Relaxed structures from a DFT study of BH2 adsorbed on Ir(111)

They can include metastable forms and reference structures, such as a clean host or a free molecule. Learned potentials proposed many of the starting structures, and made any amorphous part.

A slab (BH2Ir96), relaxed in rev-vdW-DF2 with the first 64 atoms held:
99
Lattice="10.9144 0 0 -5.4572 9.4522 0 0 0 25" pbc="T T F"
Ir 1.364 0.788 6
Ir 4.093 0.788 6
Ir 6.822 0.788 6
Ir 9.55 0.788 6
Ir 0 3.151 6
Ir 2.729 3.151 6
Ir 5.457 3.151 6
Ir 8.186 3.151 6
Ir -1.364 5.514 6
Ir 1.364 5.514 6
Ir 4.093 5.514 6
Ir 6.822 5.514 6
Ir -2.729 7.877 6
Ir 0 7.877 6
Ir 2.729 7.877 6
Ir 5.457 7.877 6
Ir 0 0 8.228
Ir 2.729 0 8.228
Ir 5.457 0 8.228
Ir 8.186 0 8.228
Ir -1.364 2.363 8.228
Ir 1.364 2.363 8.228
Ir 4.093 2.363 8.228
Ir 6.822 2.363 8.228
Ir -2.729 4.726 8.228
Ir 0 4.726 8.228
Ir 2.729 4.726 8.228
Ir 5.457 4.726 8.228
Ir -4.093 7.089 8.228
Ir -1.364 7.089 8.228
Ir 1.364 7.089 8.228
Ir 4.093 7.089 8.228
Ir 0 1.575 10.456
Ir 2.729 1.575 10.456
Ir 5.457 1.575 10.456
Ir 8.186 1.575 10.456
Ir -1.364 3.938 10.456
Ir 1.364 3.938 10.456
Ir 4.093 3.938 10.456
Ir 6.822 3.938 10.456
Ir -2.729 6.301 10.456
Ir 0 6.301 10.456
Ir 2.729 6.301 10.456
Ir 5.457 6.301 10.456
Ir -4.093 8.665 10.456
Ir -1.364 8.665 10.456
Ir 1.364 8.665 10.456
Ir 4.093 8.665 10.456
Ir 1.364 0.788 12.684
Ir 4.093 0.788 12.684
Ir 6.822 0.788 12.684
Ir 9.55 0.788 12.684
Ir 0 3.151 12.684
Ir 2.729 3.151 12.684
Ir 5.457 3.151 12.684
Ir 8.186 3.151 12.684
Ir -1.364 5.514 12.684
Ir 1.364 5.514 12.684
Ir 4.093 5.514 12.684
Ir 6.822 5.514 12.684
Ir -2.729 7.877 12.684
Ir 0 7.877 12.684
Ir 2.729 7.877 12.684
Ir 5.457 7.877 12.684
Ir 0.006 0.005 14.892
Ir 2.735 0 14.903
Ir 8.189 0.001 14.897
Ir -1.345 2.372 14.907
Ir 1.368 2.373 14.913
Ir 4.1 2.361 14.897
Ir 6.832 2.363 14.895
Ir -2.712 4.727 14.9
Ir -0.003 4.721 14.883
Ir 2.717 4.715 14.925
Ir 5.462 4.722 14.903
Ir -4.085 7.085 14.896
Ir -1.352 7.077 14.913
Ir 1.357 7.071 14.93
Ir 4.09 7.082 14.891
Ir 0.008 9.448 14.895
Ir 0.012 1.53 17.075
Ir 2.757 1.548 17.084
Ir 5.477 1.569 17.081
Ir 8.198 1.567 17.084
Ir 4.138 3.93 17.085
Ir 6.836 3.927 17.083
Ir -2.754 6.312 17.074
Ir 2.784 6.317 17.078
Ir 5.47 6.299 17.077
Ir -4.082 8.658 17.078
Ir -1.354 8.678 17.08
Ir 1.392 8.681 17.083
Ir 4.108 8.659 17.076
Ir -1.419 3.897 17.17
Ir 1.452 3.889 17.162
Ir 0.01 6.368 17.16
B -0.004 4.696 18.417
H 1.079 4.041 18.916
H -0.038 5.965 18.912

A slab (BH2Ir96), relaxed in rev-vdW-DF2 with the first 64 atoms held:
99
Lattice="10.9144 0 0 -5.4572 9.4522 0 0 0 25" pbc="T T F"
Ir 1.364 0.788 6
Ir 4.093 0.788 6
Ir 6.822 0.788 6
Ir 9.55 0.788 6
Ir 0 3.151 6
Ir 2.729 3.151 6
Ir 5.457 3.151 6
Ir 8.186 3.151 6
Ir -1.364 5.514 6
Ir 1.364 5.514 6
Ir 4.093 5.514 6
Ir 6.822 5.514 6
Ir -2.729 7.877 6
Ir 0 7.877 6
Ir 2.729 7.877 6
Ir 5.457 7.877 6
Ir 0 0 8.228
Ir 2.729 0 8.228
Ir 5.457 0 8.228
Ir 8.186 0 8.228
Ir -1.364 2.363 8.228
Ir 1.364 2.363 8.228
Ir 4.093 2.363 8.228
Ir 6.822 2.363 8.228
Ir -2.729 4.726 8.228
Ir 0 4.726 8.228
Ir 2.729 4.726 8.228
Ir 5.457 4.726 8.228
Ir -4.093 7.089 8.228
Ir -1.364 7.089 8.228
Ir 1.364 7.089 8.228
Ir 4.093 7.089 8.228
Ir 0 1.575 10.456
Ir 2.729 1.575 10.456
Ir 5.457 1.575 10.456
Ir 8.186 1.575 10.456
Ir -1.364 3.938 10.456
Ir 1.364 3.938 10.456
Ir 4.093 3.938 10.456
Ir 6.822 3.938 10.456
Ir -2.729 6.301 10.456
Ir 0 6.301 10.456
Ir 2.729 6.301 10.456
Ir 5.457 6.301 10.456
Ir -4.093 8.665 10.456
Ir -1.364 8.665 10.456
Ir 1.364 8.665 10.456
Ir 4.093 8.665 10.456
Ir 1.364 0.788 12.684
Ir 4.093 0.788 12.684
Ir 6.822 0.788 12.684
Ir 9.55 0.788 12.684
Ir 0 3.151 12.684
Ir 2.729 3.151 12.684
Ir 5.457 3.151 12.684
Ir 8.186 3.151 12.684
Ir -1.364 5.514 12.684
Ir 1.364 5.514 12.684
Ir 4.093 5.514 12.684
Ir 6.822 5.514 12.684
Ir -2.729 7.877 12.684
Ir 0 7.877 12.684
Ir 2.729 7.877 12.684
Ir 5.457 7.877 12.684
Ir 0.004 0.001 14.9
Ir 8.189 0.001 14.897
Ir -1.358 2.359 14.875
Ir 1.363 2.364 14.898
Ir 4.097 2.364 14.894
Ir 6.832 2.367 14.899
Ir -2.712 4.723 14.91
Ir -0.007 4.721 14.911
Ir 2.727 4.728 14.902
Ir 5.467 4.728 14.9
Ir -4.079 7.082 14.916
Ir -1.362 7.077 14.908
Ir 1.354 7.078 14.916
Ir 4.094 7.091 14.901
Ir -2.724 9.446 14.897
Ir 0.002 9.444 14.9
Ir 0.001 1.586 17.076
Ir 2.74 1.572 17.076
Ir 5.475 1.571 17.079
Ir 8.206 1.588 17.076
Ir 1.413 3.908 17.081
Ir 4.106 3.937 17.081
Ir 6.796 3.913 17.077
Ir 2.753 6.306 17.079
Ir 5.455 6.302 17.078
Ir -4.092 8.681 17.078
Ir -1.355 8.712 17.077
Ir 1.384 8.676 17.077
Ir 4.1 8.672 17.078
Ir -1.348 3.912 17.183
Ir -2.78 6.336 17.189
Ir 0.07 6.324 17.18
B -1.36 5.472 18.499
H -2.447 6.079 18.971
H -0.259 6.073 18.958
